Relaxed structures: P3221 SiO2(10-10) on I41/amd SrCu2O2(100)

2 cells of SiO2(10-10) on 1 of SrCu2O2(100), with [0001] along [010]; the film is strained by +0.9% and +0.7% in the plane and −0.3% along its normal. The learned potential PET-MAD placed the film on the substrate, for up to three pairs of terminations. DFT then relaxed up to 6 Å on each side of the interface, with the rest of the substrate held and the rest of the film rigid, and the same atoms of each slab alone.

The interface (28 Cu, 88 O, 30 Si and 14 Sr atoms), relaxed in r2SCAN+rVV10:
160
Lattice="5.4182 0 0 0 9.8326 0 0 0 51.84" pbc="T T F"
Cu 5.415 0.547 6.621
O 5.417 2.386 7.078
Cu 1.364 8.477 7.146
Cu 4.051 8.473 7.15
Sr 2.707 2.336 7.204
O 2.704 4.696 7.216
Sr 0.001 4.889 7.181
O 0 7.284 7.324
O 2.708 9.695 7.326
Cu 2.71 5.971 8.494
Cu 0 1.541 8.788
O 2.712 7.276 9.815
O 5.416 0.026 9.923
O 2.71 2.389 9.88
Cu 1.355 3.643 9.872
Cu 4.063 3.644 9.872
O 0 4.889 9.908
Sr 5.417 7.349 9.872
Sr 2.709 9.758 9.896
Cu 2.71 6.097 11.216
Cu 0.001 1.19 11.313
O 2.709 0.013 12.611
O 0 2.471 12.611
Sr 2.709 2.458 12.611
Sr 0 4.916 12.611
O 2.709 4.903 12.611
O 0 7.361 12.611
Cu 1.355 8.604 12.611
Cu 4.064 8.604 12.611
Cu 0 1.229 13.966
Cu 2.709 6.145 13.966
Sr 2.709 0 15.32
O 2.709 2.445 15.32
Cu 1.355 3.687 15.32
Cu 4.064 3.687 15.32
O 0 4.929 15.32
Sr 0 7.374 15.32
O 2.709 7.388 15.32
O 0 9.819 15.32
Cu 0 1.229 16.675
Cu 2.709 6.145 16.675
O 2.709 0.013 18.029
O 0 2.471 18.029
Sr 2.709 2.458 18.029
Sr 0 4.916 18.029
O 2.709 4.903 18.029
O 0 7.361 18.029
Cu 1.355 8.604 18.029
Cu 4.064 8.604 18.029
Cu 5.409 1.206 19.348
Cu 2.719 6.014 19.501
O 5.415 4.885 20.624
Sr 0.013 7.325 20.639
O 5.406 0.028 20.738
Sr 2.684 9.748 20.747
O 2.694 2.399 20.828
Cu 1.348 3.663 20.773
Cu 4.055 3.661 20.769
O 2.731 7.255 20.865
Cu 5.364 1.439 21.943
Cu 2.77 6.177 22.369
O 0.094 7.368 22.973
O 5.267 2.695 23.272
Sr 2.713 2.577 23.441
Cu 4.314 8.519 23.607
Sr 0.024 5.138 23.814
Cu 1.452 8.343 23.76
O 2.865 5.005 23.9
O 2.903 9.531 24.143
Cu 0.178 0.841 24.224
O 1.448 6.693 25.319
O 1.643 1.544 25.404
Si 2.598 5.641 25.423
Si 2.696 0.381 25.627
O 4.109 6.084 25.913
O 4.181 1.028 25.976
O 2.139 4.358 26.365
O 2.304 9.123 26.744
O 5.311 3.159 27.098
O 5.282 8.123 27.226
Si 4.701 6.626 27.342
Si 4.757 1.667 27.368
Si 1.071 4.168 27.584
Si 1.057 9.063 27.773
O 0.382 5.594 27.92
O 0.467 0.716 28.013
O 3.494 1.705 28.379
O 3.429 6.655 28.354
O 1.758 3.596 28.928
O 1.653 8.504 29.156
Si 2.897 2.63 29.557
Si 2.888 7.554 29.583
O 4.1 3.544 30.134
O 4.111 8.458 30.13
O 2.3 1.676 30.726
O 2.3 6.592 30.726
O 5.356 0.631 31.293
O 5.356 5.548 31.293
Si 4.724 4.082 31.522
Si 4.724 8.998 31.522
Si 1.105 1.624 31.814
Si 1.105 6.54 31.814
O 0.471 3.089 32.045
O 0.471 8.005 32.045
O 3.53 4.135 32.612
O 3.53 9.052 32.612
O 1.723 1.087 33.203
O 1.723 6.003 33.203
Si 2.914 0.153 33.772
Si 2.914 5.069 33.772
O 4.105 1.087 34.341
O 4.105 6.003 34.341
O 2.3 4.134 34.933
O 2.3 9.05 34.933
O 5.356 3.089 35.5
O 5.356 8.006 35.5
Si 4.724 1.623 35.73
Si 4.724 6.54 35.73
Si 1.105 4.082 36.022
Si 1.105 8.998 36.022
O 0.471 0.631 36.253
O 0.471 5.547 36.253
O 3.53 1.677 36.82
O 3.53 6.593 36.82
O 1.723 3.545 37.411
O 1.723 8.461 37.411
Si 2.914 2.611 37.98
Si 2.914 7.527 37.98
O 4.105 3.545 38.549
O 4.105 8.461 38.549
O 2.3 1.676 39.141
O 2.3 6.592 39.141
O 5.356 0.631 39.708
O 5.356 5.548 39.708
Si 4.724 4.082 39.938
Si 4.724 8.998 39.938
Si 1.112 1.625 40.231
Si 1.112 6.542 40.231
O 0.463 3.086 40.478
O 0.463 8.002 40.478
O 3.502 4.108 41.008
O 3.502 9.025 41.008
O 1.787 1.129 41.608
O 1.787 6.045 41.608
Si 2.924 0.14 42.183
Si 2.924 5.056 42.183
O 4.197 0.836 42.856
O 4.197 5.753 42.856
O 2.154 4.128 43.29
O 2.154 9.044 43.29
O 0.332 2.424 44.104
O 0.332 7.34 44.104
Si 0.904 3.859 44.197
Si 0.904 8.776 44.197
Si 4.519 1.335 44.417
Si 4.519 6.252 44.417
O 0.095 0.052 44.947
O 0.095 4.968 44.947
O 3.309 1.801 45.23
O 3.309 6.717 45.23

The strained slab of P3221 SiO2(10-10) alone (60 O and 30 Si atoms), relaxed in r2SCAN+rVV10:
90
Lattice="5.4182 0 0 0 9.8326 0 0 0 34.56" pbc="T T F"
O 1.657 5.971 7.175
O 1.454 1.435 7.627
Si 2.622 5.413 8.19
Si 2.529 0.657 8.35
O 4.048 1.094 8.607
O 4.059 6.002 8.598
O 2.296 4.22 9.233
O 2.251 9.149 9.212
O 5.344 3.097 9.789
O 5.337 7.996 9.767
Si 4.711 1.637 9.98
Si 4.696 6.538 9.981
Si 1.077 4.092 10.3
Si 1.05 9 10.305
O 0.434 5.555 10.53
O 0.407 0.625 10.566
O 3.484 1.711 11.053
O 3.493 6.613 11.069
O 1.702 3.57 11.693
O 1.698 8.472 11.682
Si 2.897 2.632 12.243
Si 2.898 7.545 12.244
O 4.095 3.557 12.814
O 4.091 8.477 12.813
O 2.287 1.694 13.407
O 2.287 6.61 13.407
O 5.343 0.649 13.975
O 5.343 5.566 13.975
Si 4.711 4.1 14.204
Si 4.711 9.016 14.204
Si 1.092 1.642 14.496
Si 1.092 6.558 14.496
O 0.459 3.107 14.727
O 0.459 8.024 14.727
O 3.518 4.153 15.294
O 3.518 9.07 15.294
O 1.71 1.105 15.885
O 1.71 6.021 15.885
Si 2.902 0.171 16.454
Si 2.902 5.087 16.454
O 4.093 1.105 17.023
O 4.093 6.021 17.023
O 2.287 4.152 17.615
O 2.287 9.069 17.615
O 5.343 3.107 18.182
O 5.343 8.024 18.182
Si 4.711 1.641 18.412
Si 4.711 6.558 18.412
Si 1.092 4.1 18.704
Si 1.092 9.016 18.704
O 0.459 0.649 18.934
O 0.459 5.565 18.934
O 3.518 1.695 19.502
O 3.518 6.612 19.502
O 1.71 3.563 20.093
O 1.71 8.479 20.093
Si 2.902 2.629 20.662
Si 2.902 7.546 20.662
O 4.093 3.563 21.231
O 4.093 8.479 21.231
O 2.287 1.694 21.823
O 2.287 6.61 21.823
O 5.343 0.649 22.39
O 5.343 5.566 22.39
Si 4.711 4.1 22.62
Si 4.711 9.016 22.62
Si 1.099 1.643 22.913
Si 1.099 6.56 22.913
O 0.45 3.104 23.16
O 0.45 8.02 23.16
O 3.489 4.126 23.69
O 3.489 9.043 23.69
O 1.774 1.147 24.291
O 1.774 6.063 24.291
Si 2.911 0.158 24.865
Si 2.911 5.074 24.865
O 4.184 0.854 25.538
O 4.184 5.771 25.538
O 2.141 4.146 25.972
O 2.141 9.062 25.972
O 0.32 2.442 26.785
O 0.32 7.359 26.785
Si 0.891 3.877 26.879
Si 0.891 8.794 26.879
Si 4.506 1.353 27.099
Si 4.506 6.27 27.099
O 0.082 0.07 27.629
O 0.082 4.987 27.629
O 3.296 1.819 27.912
O 3.296 6.735 27.912

The interface (28 Cu, 88 O, 30 Si and 14 Sr atoms), relaxed in r2SCAN+rVV10:
160
Lattice="5.4182 0 0 0 9.8326 0 0 0 53.76" pbc="T T F"
Cu 5.415 0.547 7.15
O 5.417 2.386 7.607
Sr 2.707 2.336 7.733
O 2.704 4.696 7.744
Sr 0.001 4.889 7.709
Cu 1.364 8.477 7.675
Cu 4.051 8.473 7.678
O 0 7.284 7.852
O 2.708 9.695 7.855
Cu 2.71 5.971 9.023
Cu 0 1.541 9.317
O 2.712 7.276 10.344
O 2.71 2.389 10.408
Cu 1.355 3.643 10.401
Cu 4.063 3.644 10.401
O 0 4.889 10.437
Sr 5.417 7.349 10.401
Sr 2.709 9.758 10.425
O 5.416 0.026 10.452
Cu 2.71 6.097 11.744
Cu 0.001 1.19 11.842
O 2.709 0.013 13.14
O 0 2.471 13.14
Sr 2.709 2.458 13.14
Sr 0 4.916 13.14
O 2.709 4.903 13.14
O 0 7.361 13.14
Cu 1.355 8.604 13.14
Cu 4.064 8.604 13.14
Cu 0 1.229 14.494
Cu 2.709 6.145 14.494
Sr 2.709 0 15.849
O 2.709 2.445 15.849
Cu 1.355 3.687 15.849
Cu 4.064 3.687 15.849
O 0 4.929 15.849
Sr 0 7.374 15.849
O 2.709 7.388 15.849
O 0 9.819 15.849
Cu 0 1.229 17.203
Cu 2.709 6.145 17.203
O 2.709 0.013 18.558
O 0 2.471 18.558
Sr 2.709 2.458 18.558
Sr 0 4.916 18.558
O 2.709 4.903 18.558
O 0 7.361 18.558
Cu 1.355 8.604 18.558
Cu 4.064 8.604 18.558
Cu 2.728 6.169 19.88
Cu 0.021 1.391 20.046
Sr 2.765 0.036 21.169
O 5.356 4.985 21.243
O 2.79 7.395 21.24
Sr 5.415 7.429 21.17
O 2.719 2.459 21.278
Cu 4.08 3.68 21.306
O 0.018 0.124 21.382
Cu 1.333 3.723 21.4
Cu 2.574 6.07 22.501
Cu 0.13 1.093 22.948
O 2.136 4.592 23.416
O 2.548 9.63 23.513
Sr 2.786 2.405 24.038
Cu 1.173 8.577 24.022
Sr 5.282 4.926 24.09
Cu 3.769 8.229 24.065
O 0.093 2.122 24.719
O 5.402 7.332 24.823
Cu 4.773 0.331 25.076
O 3.659 4.118 25.704
O 3.672 9.05 26.068
O 1.769 6.092 26.168
Si 0.577 2.215 26.328
O 1.844 1.183 26.356
Si 0.589 7.19 26.368
O 1.19 3.68 26.56
Si 2.505 4.692 26.618
Si 2.458 9.591 26.927
O 1.218 8.547 26.977
O 4.842 6.67 27.347
O 4.848 1.861 27.405
O 3.046 4.934 28.151
O 3.04 0.118 28.402
Si 4.28 5.874 28.637
Si 4.325 1.054 28.722
O 0.154 0.186 29.247
O 0.106 5.033 29.232
O 3.806 2.091 29.843
O 3.735 6.907 29.767
O 1.413 3.074 30.381
O 1.411 7.995 30.39
Si 0.778 4.542 30.612
Si 0.785 9.461 30.62
Si 2.58 2.087 30.908
Si 2.58 7.003 30.908
O 1.947 0.621 31.138
O 1.947 5.538 31.138
O 5.006 4.491 31.706
O 5.006 9.408 31.706
O 3.199 2.624 32.297
O 3.199 7.54 32.297
Si 4.39 3.557 32.866
Si 4.39 8.474 32.866
O 0.162 2.624 33.435
O 0.162 7.54 33.435
O 3.776 4.493 34.027
O 3.776 9.409 34.027
O 1.413 0.621 34.594
O 1.413 5.537 34.594
Si 0.781 2.087 34.824
Si 0.781 7.003 34.824
Si 2.58 4.545 35.115
Si 2.58 9.461 35.115
O 1.947 3.079 35.346
O 1.947 7.996 35.346
O 5.006 2.033 35.913
O 5.006 6.95 35.913
O 3.199 0.165 36.505
O 3.199 5.082 36.505
Si 4.39 1.099 37.074
Si 4.39 6.016 37.074
O 0.162 0.166 37.643
O 0.162 5.082 37.643
O 3.776 2.034 38.235
O 3.776 6.951 38.235
O 1.413 3.079 38.802
O 1.413 7.995 38.802
Si 0.781 4.545 39.032
Si 0.781 9.461 39.032
Si 2.58 2.087 39.323
Si 2.58 7.003 39.323
O 1.947 0.621 39.554
O 1.947 5.538 39.554
O 5.006 4.491 40.121
O 5.006 9.408 40.121
O 3.197 2.624 40.715
O 3.197 7.54 40.715
Si 4.391 3.555 41.278
Si 4.391 8.472 41.278
O 0.157 2.627 41.867
O 0.157 7.544 41.867
O 3.794 4.49 42.45
O 3.794 9.406 42.45
O 1.451 0.654 42.997
O 1.451 5.571 42.997
Si 0.799 2.106 43.247
Si 0.799 7.023 43.247
Si 2.596 4.569 43.533
Si 2.596 9.485 43.533
O 1.932 3.123 43.776
O 1.932 8.04 43.776
O 5.034 1.963 44.355
O 5.034 6.879 44.355
O 3.229 0.187 44.922
O 3.229 5.103 44.922
Si 4.623 0.812 45.415
Si 4.623 5.728 45.415
O 0.022 0.34 46.591
O 0.022 5.257 46.591

The strained slab of P3221 SiO2(10-10) alone (60 O and 30 Si atoms), relaxed in r2SCAN+rVV10:
90
Lattice="5.4182 0 0 0 9.8326 0 0 0 34.56" pbc="T T F"
O 3.51 5.609 6.728
O 0.974 6.351 7.441
O 4.319 8.752 7.361
O 2.341 1.226 7.462
Si 2.362 5.452 7.731
O 1.691 3.83 7.913
Si 0.236 7.733 7.896
O 1.554 8.735 7.982
Si 2.967 9.503 7.976
Si 1.366 2.328 8.089
O 0.023 1.955 8.884
O 2.967 5.609 9.318
O 5.073 7.354 9.337
O 3.409 0.21 9.443
Si 4.55 1.156 10.077
Si 4.298 6.153 10.072
O 5.395 5.046 10.622
O 0.26 0.22 10.69
O 3.764 2.062 11.178
O 3.813 6.963 11.378
O 1.416 3.126 11.775
O 1.399 8.009 11.815
Si 0.727 4.598 12
Si 0.782 9.46 12.08
Si 2.561 2.11 12.339
Si 2.561 7.026 12.339
O 1.927 0.645 12.569
O 1.927 5.561 12.569
O 4.987 4.515 13.137
O 4.987 9.431 13.137
O 3.179 2.647 13.728
O 3.179 7.563 13.728
Si 4.37 3.581 14.297
Si 4.37 8.497 14.297
O 0.143 2.647 14.866
O 0.143 7.563 14.866
O 3.756 4.516 15.458
O 3.756 9.432 15.458
O 1.394 0.644 16.025
O 1.394 5.561 16.025
Si 0.761 2.11 16.255
Si 0.761 7.027 16.255
Si 2.561 4.568 16.547
Si 2.561 9.485 16.547
O 1.927 3.103 16.777
O 1.927 8.019 16.777
O 4.987 2.057 17.345
O 4.987 6.973 17.345
O 3.179 0.189 17.936
O 3.179 5.105 17.936
Si 4.37 1.123 18.505
Si 4.37 6.039 18.505
O 0.143 0.189 19.074
O 0.143 5.105 19.074
O 3.756 2.058 19.666
O 3.756 6.974 19.666
O 1.394 3.102 20.233
O 1.394 8.019 20.233
Si 0.761 4.569 20.462
Si 0.761 9.485 20.462
Si 2.561 2.11 20.754
Si 2.561 7.026 20.754
O 1.927 0.645 20.985
O 1.927 5.561 20.985
O 4.987 4.515 21.552
O 4.987 9.431 21.552
O 3.178 2.647 22.146
O 3.178 7.563 22.146
Si 4.371 3.579 22.709
Si 4.371 8.495 22.709
O 0.138 2.651 23.298
O 0.138 7.567 23.298
O 3.775 4.513 23.881
O 3.775 9.429 23.881
O 1.432 0.678 24.428
O 1.432 5.594 24.428
Si 0.78 2.13 24.678
Si 0.78 7.046 24.678
Si 2.577 4.592 24.964
Si 2.577 9.508 24.964
O 1.913 3.147 25.206
O 1.913 8.063 25.206
O 5.014 1.986 25.786
O 5.014 6.902 25.786
O 3.209 0.21 26.353
O 3.209 5.126 26.353
Si 4.604 0.835 26.846
Si 4.604 5.751 26.846
O 0.003 0.364 28.022
O 0.003 5.28 28.022
